Relaxed structures: amorphous SiO2/HfO2 with an oxide layer of 75% Sc and 25% Hg

Each slab has the added oxide between SiO2 below and HfO2 above. Learned potentials melted, quenched and relaxed it. DFT then relaxed only its middle, for up to 12 steps.

A slab (Hf24Hg2O107Sc6Si24), relaxed in r2SCAN:
163
Lattice="10.5 0 0 0 10.5 0 0 0 29" pbc="T T F"
O 2.104 0.169 5.447
O 1.002 2.716 5.384
O 2.278 7.878 5.406
O 9.487 4.816 5.501
O 1.642 5.239 5.513
O 3.65 2.209 5.649
O 10.461 9.365 5.709
Si 0.465 4.179 5.926
Si 2.14 1.703 5.999
Si 1.547 9.244 5.988
O 6.905 5.936 6.149
O 4.192 6.049 6.091
Si 2.596 6.413 6.111
O 9.032 7.354 6.092
O 7.857 9.764 6.055
O 5.622 3.816 6.248
O 6.033 1.217 6.421
Si 8.516 5.862 6.362
Si 9.152 8.893 6.52
Si 4.952 2.414 6.597
Si 5.515 5.344 6.764
Si 6.982 0.121 7.123
O 0.287 3.91 7.516
O 2.01 1.713 7.635
O 1.738 9.137 7.591
O 2.138 6.531 7.666
O 8.753 5.523 7.926
O 6.092 9.52 7.953
O 8.085 0.843 8.107
O 4.447 2.524 8.147
O 9.304 9.105 8.156
O 5.449 5.414 8.4
O 3.814 0.083 8.515
Si 2.284 7.912 8.488
Si 9.769 4.477 8.617
Si 3.244 1.565 8.677
O 3.886 8.082 8.737
Si 4.805 9.402 8.924
Si 8.765 10.259 9.14
O 9.299 3.112 9.344
O 7.5 6.826 9.636
Si 6.401 5.596 9.704
O 1.587 7.732 9.92
O 7.213 4.267 10.001
O 9.961 5.572 9.954
O 2.777 2.059 10.132
O 7.688 9.618 10.112
O 10.015 0.094 10.156
Si 8.131 3.043 10.501
Si 8.876 6.708 10.517
O 5.147 9.37 10.532
O 7.152 1.807 10.589
Hg 2.19 6.027 10.774
O 9.638 8.038 11.021
O 5.607 5.831 11.11
Sc 6.802 0.164 11.501
Si 9.78 9.618 11.454
Si 2.435 2.75 11.56
O 2.784 4.343 11.683
O 0.877 2.55 11.922
O 8.832 3.238 11.947
O 8.191 6.254 11.992
Si 4.874 8.875 12.139
Si 6.53 6.281 12.394
O 3.416 8.288 12.379
O 8.579 10.242 12.412
O 3.39 2.004 12.634
O 6.047 7.81 12.621
O 0.43 9.722 12.605
O 5.362 10.213 12.85
Si 10.13 2.982 12.892
O 0.846 7.06 13.513
Sc 1.884 8.676 13.529
O 10.433 4.424 13.606
O 6.578 5.422 13.722
Sc 9.479 6.541 13.773
O 9.901 1.788 13.962
Hg 1.966 5.101 14.022
Si 3.612 1.743 14.208
Hf 9.474 10.331 14.278
O 8.704 8.335 14.417
O 2.853 0.354 14.61
O 5.162 1.694 14.643
O 2.937 2.962 15.065
O 7.766 0.181 15.344
O 3.534 5.775 15.326
O 7.99 3.251 15.415
O 0.623 9.943 15.381
Sc 6.987 5.107 15.639
O 9.104 5.897 15.608
O 2.741 8.539 15.576
Sc 7.082 8.616 15.688
Hf 6.682 1.842 15.833
Si 2.157 10.062 15.878
O 5.974 6.82 16.127
O 5.634 3.728 16.48
Hf 3.736 4.109 16.522
O 5.26 9.227 16.497
Hf 4.099 7.35 16.6
Sc 9.429 3.666 16.737
O 2.507 0.185 17.321
O 8.11 8.176 17.339
Hf 9.628 6.712 17.434
O 8.054 4.938 17.545
O 0.628 7.982 17.616
O 6.307 1.089 17.663
O 0.336 4.973 17.657
O 2.656 3.162 17.938
O 3.363 5.706 17.872
O 8.949 2.284 18.021
Hf 4.774 10.204 18.207
O 3.646 8.417 18.412
Hf 1.816 4.815 19.011
Hf 1.789 8.409 19.139
Hf 7.661 1.392 19.179
Hf 2.114 1.466 19.154
O 3.967 1.116 19.282
O 8.869 6.669 19.348
Hf 7.748 8.476 19.334
Hf 7.36 5.132 19.375
O 8.681 10.175 19.376
O 6.123 9.832 19.635
O 6.679 3.215 19.727
O 6.259 6.702 19.695
O 1.176 10.215 19.727
O 1.042 3.11 19.815
O 1.237 6.605 19.803
O 2.285 1.405 21.408
O 7.532 1.401 21.396
O 2.288 4.903 21.414
O 7.535 4.908 21.398
O 2.285 8.398 21.407
O 7.534 8.4 21.402
O 5.006 1.394 21.596
O 10.261 1.404 21.597
O 5.011 4.897 21.605
O 10.262 4.9 21.602
O 5.009 8.394 21.602
O 10.26 8.402 21.596
Hf 6.122 3.146 21.88
Hf 0.879 3.152 21.896
Hf 6.128 6.647 21.89
Hf 0.88 6.651 21.893
Hf 6.123 10.146 21.885
Hf 0.877 10.151 21.887
Hf 3.541 1.393 22.992
Hf 8.788 1.401 22.981
Hf 3.544 4.894 22.998
Hf 8.789 4.9 22.985
Hf 3.541 8.392 22.993
Hf 8.792 8.401 22.984
O 7.497 3.153 23.347
O 2.249 3.145 23.371
O 4.693 3.14 23.415
O 9.937 3.149 23.417
O 4.693 6.642 23.42
O 2.249 6.653 23.37
O 7.499 6.652 23.363
O 9.938 6.653 23.411
O 4.692 10.143 23.418
O 2.25 10.15 23.359
O 7.497 10.156 23.354
O 9.938 10.151 23.41

A slab (Hf24Hg2O107Sc6Si24), relaxed in r2SCAN:
163
Lattice="10.5 0 0 0 10.5 0 0 0 29" pbc="T T F"
O 3.56 4.599 5.3
O 1.228 3.155 5.503
O 5.62 2.829 5.626
O 6.222 5.467 5.554
O 1.014 5.761 5.653
O 0.452 0.403 5.897
Si 5.069 4.354 5.946
O 6.392 0.08 6.011
Si 2.032 4.522 5.952
O 8.871 6.285 5.968
O 6.923 8.059 6.075
O 0.21 8.219 6.158
Si 7.275 6.494 6.309
Si 0.953 1.858 6.464
Si 10.4 6.647 6.454
Si 6.131 1.59 6.578
Si 10.399 9.663 6.83
Si 7.186 9.444 6.89
O 8.786 9.761 7
O 2.431 1.623 7.073
O 7.603 1.926 7.137
O 10.278 2.245 7.518
O 4.848 4.446 7.553
O 2.263 4.556 7.564
O 5.017 1.381 7.732
O 8.531 4.134 7.893
O 7.056 6.276 7.901
Si 8.781 2.547 8.025
O 0.083 6.417 8.064
Si 3.51 1.493 8.265
O 0.661 9.747 8.276
O 6.623 9.384 8.425
Si 3.548 4.322 8.522
Si 7.683 5.137 8.831
O 3.064 0.186 9.075
O 3.448 2.837 9.17
O 8.799 2.114 9.589
O 3.631 5.445 9.646
Si 10.14 6.562 9.613
O 6.634 4.333 9.77
O 8.708 5.88 9.845
Si 0.495 9.455 9.867
O 10.079 8.127 10.05
O 4.569 8.82 9.995
Si 6.188 9.148 9.978
Si 3.342 9.765 10.363
O 0.71 5.679 10.458
O 6.528 0.098 10.554
O 10.475 0.327 10.571
O 1.908 9.07 10.564
O 0.613 2.962 10.681
Si 9.89 1.826 10.756
O 6.692 7.961 10.992
Si 6.192 3.979 11.306
Si 3.689 5.599 11.26
O 5.399 2.577 11.428
Si 0.917 4.408 11.404
O 3.746 0.18 11.698
Hg 3.113 2.215 11.693
O 2.579 4.332 11.713
O 5.133 5.122 11.782
O 3.167 6.963 11.815
Sc 5.87 0.722 12.197
O 9.296 2.032 12.216
O 7.488 3.926 12.269
Si 6.672 7.914 12.669
O 0.274 4.571 12.848
O 6.632 9.532 13.056
Si 8.194 2.762 13.179
O 7.964 7.098 13.161
O 7.131 1.576 13.511
O 5.339 7.455 13.533
Sc 3.323 7.947 13.55
O 1.721 9.245 13.948
O 9.664 10.109 14.191
O 2.436 6.368 14.417
O 8.725 3.317 14.583
Hf 1.113 4.987 14.594
Sc 7.772 10.194 14.614
O 1.109 1.345 14.676
Si 0.672 10.249 14.669
Sc 8.434 6.724 15.041
O 7.451 8.403 15.492
O 3.995 8.741 15.515
O 2.033 3.576 15.568
O 3.459 1.24 15.787
O 6.948 5.796 15.828
O 10.288 5.829 15.751
Si 2.046 1.988 15.865
Sc 5.703 7.547 15.852
O 7.099 0.826 16.109
Hg 1.85 7.915 16.084
Sc 7.707 2.769 16.238
O 0.753 9.916 16.306
Hf 4.03 10.228 16.991
O 6.142 3.501 17.32
O 1.469 1.795 17.424
O 8.736 4.205 17.54
O 5.676 9.124 17.485
O 8.86 1.648 17.723
O 1.584 6.587 17.725
O 5.364 6.599 17.691
O 8.691 6.789 17.779
O 8.811 9.604 17.794
Hf 6.959 5.355 17.919
Hf 10.314 5.588 17.924
Hf 10.453 0.276 18.032
O 5.187 1.054 18.027
Hf 7.077 0.185 18.102
O 2.898 9.308 18.308
O 3.576 3.866 18.878
Hf 5.249 2.768 19.14
O 0.24 4.007 19.114
Hf 5.43 7.897 19.228
Hf 2.005 2.782 19.287
Hf 8.812 2.958 19.302
Hf 1.849 7.879 19.29
Hf 8.808 8.177 19.278
O 0.236 9.211 19.27
O 7.05 4.044 19.558
O 7.049 9.225 19.584
O 0.068 1.479 19.718
O 7.18 1.503 19.691
O 7.031 6.707 19.697
O 10.478 6.715 19.712
O 3.47 1.511 19.811
O 3.618 7.043 19.793
O 1.815 2.68 21.389
O 5.317 2.684 21.387
O 8.809 2.687 21.391
O 1.831 7.93 21.383
O 5.324 7.933 21.383
O 8.817 7.934 21.389
O 1.82 0.154 21.578
O 5.324 0.158 21.577
O 8.822 0.157 21.581
O 1.823 5.402 21.582
O 5.323 5.405 21.585
O 8.823 5.408 21.592
Hf 0.071 1.27 21.872
Hf 3.571 1.272 21.867
Hf 7.071 1.276 21.87
Hf 0.075 6.518 21.872
Hf 3.575 6.521 21.869
Hf 7.072 6.524 21.875
Hf 1.821 3.934 22.975
Hf 5.32 3.934 22.975
Hf 8.819 3.935 22.979
Hf 1.825 9.183 22.967
Hf 5.324 9.186 22.967
Hf 8.822 9.187 22.972
O 0.065 2.638 23.345
O 3.57 2.641 23.342
O 7.064 2.642 23.347
O 0.08 7.889 23.339
O 3.579 7.891 23.34
O 7.069 7.893 23.347
O 0.075 5.08 23.404
O 3.569 5.084 23.4
O 7.07 5.085 23.404
O 0.073 10.33 23.398
O 3.572 10.334 23.392
O 7.074 10.336 23.395

A slab (Hf24Hg2O107Sc6Si24), relaxed in r2SCAN:
163
Lattice="10.5 0 0 0 10.5 0 0 0 29" pbc="T T F"
O 8.038 7.598 5.336
O 1.297 8.131 5.422
O 9.515 9.741 5.359
O 1.614 5.299 5.539
O 1.598 0.231 5.586
O 8.597 4.931 5.722
O 2.584 2.646 5.836
O 6.602 9.758 5.815
Si 0.568 9.525 5.919
Si 8.099 9.102 5.966
O 4.185 0.449 6.297
O 0.085 3.268 6.334
Si 1.607 3.85 6.344
Si 8.619 6.443 6.3
Si 1.216 6.733 6.263
Si 2.69 1.112 6.419
O 10.165 6.702 6.702
Si 9.147 3.828 6.798
O 7.977 2.748 6.963
Si 5.559 10.349 6.955
O 0.426 9.484 7.546
O 2.138 6.81 7.598
O 8.351 9.051 7.578
O 6.371 1.012 7.702
O 7.773 6.522 7.673
O 2.039 4.202 7.862
O 2.243 1.185 7.988
O 9.152 0.88 8.163
Si 7.746 1.691 8.159
O 5.19 9.317 8.187
O 9.245 4.48 8.306
Si 9.56 9.828 8.333
Si 2.451 5.575 8.61
O 6.657 4.666 8.933
Si 8.066 5.465 8.853
O 4.051 5.562 8.856
Si 2.271 1.057 9.595
Si 5.465 5.608 9.624
O 5.968 7.124 9.584
Si 5.664 8.702 9.591
O 7.434 1.986 9.784
O 9.619 9.401 9.889
O 1.653 5.656 9.991
O 7.03 9.403 10.036
O 2.117 10 10.024
O 1.088 2.013 10.207
O 8.624 6.153 10.18
O 3.665 1.448 10.351
Hg 4.54 3.221 10.624
O 4.528 9 10.65
Si 8.363 9.396 10.925
O 5.267 5.019 11.102
Si 3.022 9.231 11.145
Si 7.269 1.619 11.4
Si 1.672 6.379 11.437
O 2.408 7.778 11.376
O 8.22 0.297 11.743
Si 9.078 6.582 11.664
Si 0.824 2.286 11.79
O 0.162 6.656 11.875
O 8.517 8.104 11.902
O 5.796 1.362 12.041
O 10.358 3.548 12.125
O 7.852 2.884 12.238
O 2.323 2.77 12.403
O 0.408 0.959 12.533
O 2.467 5.436 12.466
O 3.108 10.061 12.511
O 8.58 5.422 12.671
Sc 3.884 1.25 12.871
Si 8.952 3.845 12.918
Si 2.798 4.115 13.297
O 4.368 3.734 13.482
O 6.299 8.481 13.861
Hg 7.566 9.991 14.264
Sc 0.557 0.546 14.438
O 8.969 3.69 14.533
O 6.641 5.797 14.599
O 2.707 0.975 14.714
O 2.084 4.107 14.706
O 8.994 0.685 14.939
Si 6.834 7.386 14.945
O 8.463 7.442 15.13
Hf 5.509 4.203 15.166
O 0.985 9.438 15.553
O 0.404 2.126 15.661
Sc 8.7 5.366 15.748
O 4.316 2.622 15.954
Hf 2.248 2.76 16.141
O 6.882 2.95 16.084
O 10.448 6.179 16.172
Hf 8.98 2.214 16.346
Hf 2.92 9.964 16.271
O 6.122 7.759 16.375
Sc 10.097 8.12 16.351
O 4.706 5.27 16.488
O 4.865 0.031 16.912
O 2.922 8.261 17.184
Hf 5.565 1.896 17.328
O 7.36 5.379 17.297
O 2.21 0.905 17.428
O 9.387 3.979 17.379
O 7.373 0.792 17.451
O 1.995 4.12 17.579
O 8.45 8.494 17.653
Sc 6.41 9.304 17.751
Hf 5.681 6.357 17.921
Sc 0.536 5.624 18.006
O 9.918 1.412 18.064
O 0.427 7.764 18.187
O 4.615 2.893 18.728
O 5.054 8.187 18.726
Hf 8.156 4.569 19.046
O 4.133 5.857 19.046
Hf 1.113 0.739 19.118
Hf 3.039 7.759 19.112
Hf 3.162 4.129 19.242
Hf 8.375 0.761 19.258
O 9.55 5.94 19.346
Hf 9.319 8.058 19.364
O 7.491 2.622 19.522
O 1.825 6.029 19.632
O 9.973 9.959 19.648
O 1.725 2.551 19.728
O 6.848 5.969 19.658
O 2.091 9.548 19.66
O 7.226 9.647 19.652
O 3.117 0.831 21.322
O 8.368 0.831 21.326
O 3.115 4.331 21.324
O 8.367 4.33 21.328
O 3.118 7.831 21.321
O 8.369 7.829 21.326
O 0.589 0.831 21.514
O 5.84 0.831 21.518
O 0.588 4.331 21.519
O 5.838 4.329 21.518
O 0.589 7.831 21.518
O 5.842 7.83 21.517
Hf 1.703 2.582 21.805
Hf 6.955 2.581 21.81
Hf 1.703 6.082 21.805
Hf 6.954 6.079 21.809
Hf 1.705 9.581 21.803
Hf 6.956 9.58 21.808
Hf 4.368 0.829 22.908
Hf 9.62 0.829 22.909
Hf 4.367 4.328 22.909
Hf 9.618 4.33 22.912
Hf 4.368 7.829 22.905
Hf 9.618 7.83 22.911
O 0.266 2.579 23.332
O 3.072 2.582 23.28
O 5.514 2.579 23.335
O 8.324 2.582 23.285
O 0.265 6.081 23.333
O 3.071 6.085 23.279
O 5.513 6.078 23.331
O 8.322 6.082 23.284
O 0.266 9.581 23.331
O 3.073 9.584 23.278
O 5.514 9.579 23.331
O 8.323 9.583 23.283

A slab (Hf24Hg2O107Sc6Si24), relaxed in r2SCAN:
163
Lattice="10.5 0 0 0 10.5 0 0 0 29" pbc="T T F"
O 3.55 8.438 5.331
O 6.117 7.909 5.392
O 0.806 8.001 5.525
O 8.722 7.001 5.563
O 2.307 5.9 5.772
O 5.354 0.035 5.99
O 6.654 5.325 6.033
Si 2.321 7.546 5.953
Si 4.986 8.916 6.017
Si 7.18 6.887 6.123
O 6.625 2.439 6.394
Si 10.06 7.42 6.429
Si 6.469 0.862 6.915
O 7.717 10.283 6.858
O 0.992 3.598 6.966
Si 6.401 3.985 6.975
Si 1.484 5.181 7.02
O 0.138 6.085 7.19
O 4.889 4.062 7.545
O 9.618 8.591 7.481
O 7.299 7.582 7.608
O 2.421 7.739 7.567
O 4.834 8.659 7.623
Si 8.091 9.01 7.846
O 7.447 4.266 8.175
O 2.571 5.163 8.246
Si 1.266 2.675 8.3
O 0.709 1.144 8.413
Si 3.432 8.661 8.418
O 2.777 10.134 8.41
O 6.251 1.048 8.539
O 2.889 2.609 8.492
Si 3.678 4.028 8.612
O 7.813 9.538 9.34
Si 1.636 0.178 9.389
O 0.557 3.487 9.485
Si 7.09 0.413 9.831
Si 7.351 4.731 9.757
O 3.308 8.06 9.92
O 4.118 4.34 10.125
O 1.031 9.339 10.148
O 8.79 5.132 10.25
O 8.271 1.374 10.422
O 6.545 3.417 10.435
O 6.381 5.973 10.4
O 2.477 1.073 10.471
Sc 0.136 4.819 10.746
O 1.064 6.622 10.684
Si 1.842 8.009 10.687
O 6.153 0.035 11.098
Si 5.081 3.572 11.152
O 0.246 1.254 11.304
Si 9.273 1.737 11.63
Si 1.727 1.809 11.686
O 4.369 2.357 11.835
Si 5.857 6.136 11.932
O 1.579 3.417 11.989
O 9.287 3.297 12.135
O 4.456 6.886 12.171
O 2.271 8.272 12.316
O 5.518 4.581 12.43
Si 6.025 10.406 12.713
O 8.912 0.883 12.975
O 6.942 6.653 13.005
O 2.26 1.158 13.078
Hg 7.342 3.274 13.09
Si 3.189 7.142 13.153
O 4.48 10.187 13.178
O 7.001 9.237 13.263
O 6.234 1.352 13.482
O 2.326 5.851 13.561
Sc 4.218 1.732 13.688
Sc 1.762 4.046 13.869
Sc 2.593 9.788 13.925
Si 7.287 7.852 14.053
Si 9.341 1.075 14.515
O 3.587 3.509 14.527
O 8.824 7.566 14.511
O 3.63 7.986 14.465
O 0.289 1.797 14.798
O 1.183 8.795 15.099
O 8.283 2.169 15.157
O 9.231 10.168 15.222
O 6.414 7.853 15.434
O 3.107 0.72 15.52
Hf 9.9 8.45 15.873
O 1.473 4.113 15.952
Hf 3.669 4.363 16.297
O 5.978 1.913 16.409
O 5.48 4.987 16.401
Hf 1.35 1.762 16.46
Hg 2.775 8.201 16.545
Si 7.569 1.972 16.61
Sc 4.532 0.741 17.06
O 0.763 0.066 17.251
O 3.21 2.64 17.334
O 10.44 6.705 17.35
O 2.746 5.96 17.374
Hf 6.59 8.036 17.361
O 8.517 8.684 17.437
O 8.401 0.944 17.508
O 7.899 3.346 17.475
Hf 0.828 4.888 17.85
O 5.836 9.811 17.799
O 0.247 2.888 17.867
O 7.576 6.307 17.916
O 3.165 9.841 18.035
Hf 6.536 4.668 18.115
O 5.005 7.474 18.673
O 4.664 4.507 18.984
O 4.757 1.208 19.113
Hf 9.164 6.915 19.079
Hf 1.231 10.05 19.101
Hf 8.571 10.102 19.118
Hf 9.047 2.713 19.233
O 9.856 4.945 19.194
Hf 3.492 6.35 19.277
O 10.231 8.673 19.345
Hf 3.6 2.718 19.369
Sc 4.563 9.568 19.435
O 10.123 0.858 19.539
O 2.149 4.665 19.58
O 2.449 8.096 19.737
O 7.567 8.274 19.726
O 2.206 1.245 19.778
O 7.588 1.269 19.821
O 7.451 4.3 19.817
O 3.532 2.908 21.382
O 8.781 2.905 21.38
O 3.533 6.397 21.38
O 8.781 6.402 21.38
O 3.535 9.898 21.376
O 8.787 9.9 21.38
O 1.002 2.901 21.571
O 6.252 2.902 21.574
O 1.003 6.4 21.571
O 6.253 6.4 21.577
O 1.007 9.901 21.578
O 6.258 9.899 21.569
Hf 2.119 1.152 21.861
Hf 7.37 1.152 21.857
Hf 2.122 4.652 21.863
Hf 7.371 4.651 21.863
Hf 2.122 8.149 21.858
Hf 7.374 8.15 21.862
Hf 4.784 2.901 22.967
Hf 10.033 2.901 22.965
Hf 4.784 6.399 22.968
Hf 10.035 6.4 22.966
Hf 4.787 9.898 22.96
Hf 10.034 9.9 22.967
O 3.487 1.153 23.332
O 8.735 1.154 23.333
O 3.488 4.658 23.341
O 8.739 4.658 23.338
O 3.491 8.151 23.331
O 8.741 8.153 23.337
O 5.929 1.148 23.381
O 0.678 1.152 23.39
O 0.682 4.648 23.388
O 5.933 4.647 23.392
O 0.684 8.148 23.388
O 5.934 8.152 23.389

A slab (Hf24Hg2O107Sc6Si24), relaxed in r2SCAN:
163
Lattice="10.5 0 0 0 10.5 0 0 0 29" pbc="T T F"
O 10.174 3.996 5.312
O 0.719 6.55 5.38
O 10.313 9.225 5.473
O 7.575 3.194 5.614
O 9.475 1.37 5.703
O 2.319 4.42 5.69
O 6.128 1.006 5.79
Si 0.816 5 5.944
Si 9.132 2.937 6.02
O 4.923 3.544 5.965
Si 0.765 8.012 6.083
O 2.261 8.677 6.144
O 4.152 6.164 6.233
Si 6.217 2.586 6.291
Si 10.264 0.127 6.357
O 5.412 8.695 6.367
O 3.888 0.28 6.543
Si 3.755 4.588 6.463
O 1.303 0.606 6.573
Si 5.433 10.312 6.684
Si 2.505 10.096 6.946
Si 4.936 7.294 7.109
O 0.504 5.069 7.542
O 9.269 3.171 7.625
O 6.242 6.45 7.556
O 0.287 7.834 7.628
O 9.679 10.195 7.82
O 6.409 2.52 7.916
O 3.454 4.271 8.027
O 8.171 8.088 7.977
O 6.099 10.469 8.167
Si 9.75 4.507 8.41
O 4.032 7.667 8.413
Si 9.619 8.668 8.378
O 8.523 5.543 8.536
Si 7.463 6.754 8.549
O 2.544 9.824 8.538
Si 6.594 1.3 8.977
Si 3.377 8.767 9.458
Si 3.192 4.315 9.615
O 7.892 1.121 9.915
O 10.255 4.032 9.888
O 9.753 8.467 9.943
O 2.271 3.018 9.988
O 2.252 5.594 9.999
O 6.867 7.042 10.007
O 5.611 1.599 10.241
O 4.601 4.352 10.471
O 2.301 8.101 10.452
O 4.445 9.448 10.479
Si 0.824 3.105 10.746
O 0.209 1.606 10.935
Si 1.99 6.698 11.176
Si 6.998 1.409 11.362
Si 9.807 8.168 11.51
Si 6.887 7.034 11.613
O 0.415 6.956 11.733
O 6.751 3.018 11.82
Si 5.577 4.167 11.777
Si 5.077 9.517 11.987
O 6.171 0.201 12.149
O 6.436 5.54 12.07
O 8.431 7.432 12.06
Si 9.965 0.793 12.155
O 1.133 3.886 12.159
O 5.861 8.104 12.222
O 10.073 9.635 12.15
O 8.407 1.228 12.305
O 2.879 6.263 12.419
O 4.624 3.771 13.039
Hg 9.602 4.929 13.027
O 4.007 9.731 13.198
Sc 2.711 4.518 13.304
O 0.173 1.345 13.471
Hg 8.21 3.036 14.162
Sc 4.908 2.42 14.738
O 2.745 2.841 14.679
O 6.879 1.601 14.947
O 1.854 8.254 14.958
O 2.399 5.601 15.09
Hf 3.416 9.574 15.072
Sc 0.883 1.798 15.156
O 2.047 0.312 15.725
O 6.739 8.688 15.708
O 4.566 0.672 15.887
Si 2.435 7.037 15.867
Sc 7.697 10.476 15.89
O 9.668 0.788 16.044
O 4.902 3.88 15.966
O 4.009 7.672 15.973
Sc 2.733 4.002 16.337
O 0.714 3.508 16.412
Hf 5.674 8.018 17.212
O 1.633 6.979 17.297
O 6.367 6.05 17.522
O 3.584 5.458 17.625
O 6.541 10.166 17.579
O 3.505 2.563 17.772
O 8.964 9.389 17.813
O 6.112 2.48 17.937
O 8.832 2.493 17.858
Hf 5.257 4.37 17.935
O 9.353 5.924 17.947
O 4.081 9.399 17.9
Hf 10.1 0.646 18.024
Hf 4.859 0.871 18.023
Hf 10.194 4.017 18.108
Sc 10.435 7.863 18.303
O 1.04 9.772 18.344
O 0.763 2.085 18.783
O 1.364 4.486 19.15
O 6.592 7.893 19.099
Hf 7.776 6.095 19.245
Hf 2.611 6.093 19.302
Hf 7.551 2.526 19.415
Hf 2.67 9.256 19.39
Hf 7.654 9.56 19.4
Hf 2.486 2.708 19.463
O 6.634 4.393 19.494
O 6.364 0.714 19.697
O 3.509 0.766 19.724
O 1.326 7.641 19.712
O 9.013 0.71 19.803
O 3.876 7.636 19.843
O 9.078 4.148 19.871
O 3.879 4.276 19.852
O 9.021 7.763 19.87
O 2.653 2.489 21.498
O 7.904 2.491 21.503
O 2.644 5.975 21.501
O 7.894 5.975 21.503
O 2.651 9.479 21.5
O 7.903 9.479 21.501
O 5.178 2.484 21.695
O 10.427 2.481 21.693
O 5.17 5.983 21.702
O 10.421 5.977 21.697
O 5.173 9.48 21.696
O 10.427 9.476 21.689
Hf 4.063 0.733 21.984
Hf 9.314 0.728 21.983
Hf 4.057 4.232 21.988
Hf 9.304 4.228 21.988
Hf 4.057 7.73 21.988
Hf 9.309 7.726 21.985
Hf 1.395 2.48 23.08
Hf 6.646 2.483 23.085
Hf 1.39 5.976 23.084
Hf 6.641 5.981 23.088
Hf 1.393 9.476 23.08
Hf 6.644 9.48 23.082
O 2.685 0.732 23.449
O 7.937 0.733 23.449
O 0.246 0.726 23.508
O 5.497 0.732 23.511
O 0.239 4.227 23.514
O 2.681 4.229 23.459
O 5.49 4.232 23.517
O 7.931 4.232 23.464
O 0.242 7.729 23.513
O 2.682 7.728 23.455
O 5.492 7.735 23.518
O 7.934 7.728 23.453

A slab (Hf24Hg2O107Sc6Si24), relaxed in r2SCAN:
163
Lattice="10.5 0 0 0 10.5 0 0 0 29" pbc="T T F"
O 3.506 0.895 5.306
O 6.03 0.002 5.434
O 8.492 1.073 5.534
O 0.724 1.404 5.457
O 3.828 8.836 5.745
Si 4.524 10.298 5.969
Si 2.151 1.126 6.189
Si 9.848 1.529 6.314
O 1.508 7.546 6.307
Si 7.138 0.727 6.379
O 4.62 3.964 6.419
O 7.426 4.479 6.363
O 1.972 4.996 6.515
O 9.909 5.659 6.597
O 9.697 3.078 6.72
Si 2.565 8.672 6.79
O 6.497 2.115 6.95
O 1.912 10.171 6.911
Si 6.124 3.7 7.021
Si 0.924 6.165 6.981
O 2.488 2.455 7.085
Si 3.104 3.962 7.086
Si 8.919 4.444 7.068
O 4.598 0.019 7.607
O 9.974 0.565 7.627
O 7.571 10.186 7.563
O 3.237 8.404 8.264
Si 8.942 10.105 8.445
O 0.801 6.593 8.55
O 6.092 4.233 8.565
O 3.309 4.565 8.551
O 8.658 4.427 8.687
O 9.435 8.549 8.679
Si 4.135 9.627 8.892
Si 4.737 4.94 9.306
O 4.93 6.553 9.314
O 7.369 6.513 9.36
Si 10.463 7.573 9.488
O 5.508 8.979 9.49
O 8.802 0.269 9.877
Si 6.141 7.486 9.872
O 2.995 10.292 9.932
Si 8.477 5.46 9.959
O 1.01 8.482 10.334
O 9.665 6.516 10.413
O 4.548 4.665 10.892
Si 1.761 9.781 10.925
O 8.342 4.548 11.306
O 6.836 7.834 11.299
Si 9.231 0.493 11.4
O 0.44 0.188 11.517
O 9.011 2.032 11.738
O 2.122 5.427 11.696
O 4.061 7.213 11.913
Si 3.707 5.557 11.995
O 8.119 10.076 12.199
O 2.587 9.489 12.315
Si 6.886 8.974 12.447
Si 8.612 3.431 12.489
O 5.313 9.528 12.452
Hg 0.973 6.708 12.705
Si 3.976 8.622 12.74
O 2.361 2.343 12.941
O 7.345 3.298 13.457
O 9.903 3.702 13.507
O 4.171 5.05 13.454
Sc 1.549 0.857 13.696
O 10.495 8.15 13.725
O 7.217 8.316 13.842
O 3.784 8.284 14.303
O 9.852 1.17 14.407
Sc 3.344 3.109 14.422
O 3.167 0.713 14.769
Hg 7.931 0.535 14.869
Si 10.137 2.764 14.86
O 6.236 5.792 15.175
Sc 4.259 6.341 15.157
O 6.047 0.076 15.316
Sc 6.873 3.921 15.298
Si 0.133 7.876 15.325
O 1.185 2.635 15.372
O 2.725 4.795 15.392
O 0.549 6.263 15.421
Sc 7.182 7.494 15.575
O 5.185 3.057 15.748
Hf 4.305 10.054 15.841
O 8.971 3.209 15.933
O 9.151 8.072 16.043
O 1.343 8.691 16.024
O 5.29 8.004 16.2
Si 1.67 5.547 16.35
O 2.799 6.577 17.009
O 4.008 1.086 17.355
O 0.91 4.607 17.466
O 7.027 4.11 17.61
O 7.136 1.56 17.683
Sc 1.843 2.729 17.738
O 7.252 6.869 17.719
O 3.692 9.135 17.803
O 0.024 1.892 17.85
Hf 5.325 2.709 17.863
O 3.602 3.822 17.905
O 7.179 9.349 17.878
Hf 8.721 2.741 18.008
O 0.129 6.991 17.953
Hf 1.751 8.233 18.037
O 0.046 9.522 18.038
Hf 5.566 8.108 18.181
Hf 8.942 8.119 18.257
Hf 7.127 5.403 19.225
O 5.204 6.469 19.214
Hf 3.674 0.184 19.282
O 2.04 1.375 19.253
Hf 0.246 5.527 19.348
Hf 7.125 0.266 19.35
Hf 0.167 0.435 19.372
Hf 3.533 5.222 19.352
O 5.343 1.371 19.509
O 8.955 4.106 19.523
O 2.043 6.631 19.483
O 8.814 1.396 19.597
O 8.855 6.579 19.629
O 5.452 4.039 19.731
O 1.791 4.07 19.81
O 5.393 9.338 19.803
O 1.939 9.392 19.774
O 8.809 9.372 19.859
O 0.141 5.236 21.435
O 3.626 5.237 21.435
O 7.131 5.236 21.431
O 0.14 10.488 21.438
O 3.635 10.485 21.442
O 7.138 10.486 21.444
O 0.14 2.71 21.637
O 3.638 2.709 21.635
O 7.142 2.711 21.632
O 0.134 7.961 21.63
O 3.634 7.961 21.636
O 7.135 7.96 21.627
Hf 1.888 3.827 21.923
Hf 5.388 3.826 21.916
Hf 8.891 3.825 21.919
Hf 1.884 9.078 21.923
Hf 5.385 9.078 21.926
Hf 8.886 9.078 21.922
Hf 0.14 1.239 23.026
Hf 3.639 1.24 23.026
Hf 7.141 1.243 23.026
Hf 0.134 6.492 23.02
Hf 3.631 6.488 23.02
Hf 7.133 6.49 23.015
O 5.392 2.39 23.446
O 1.885 5.198 23.397
O 5.381 5.197 23.385
O 8.884 5.2 23.386
O 1.88 7.64 23.45
O 5.386 7.637 23.448
O 8.881 7.64 23.447
O 1.887 10.447 23.398
O 5.388 10.448 23.399
O 8.893 10.447 23.396
O 1.891 2.39 23.453
O 8.889 2.39 23.453
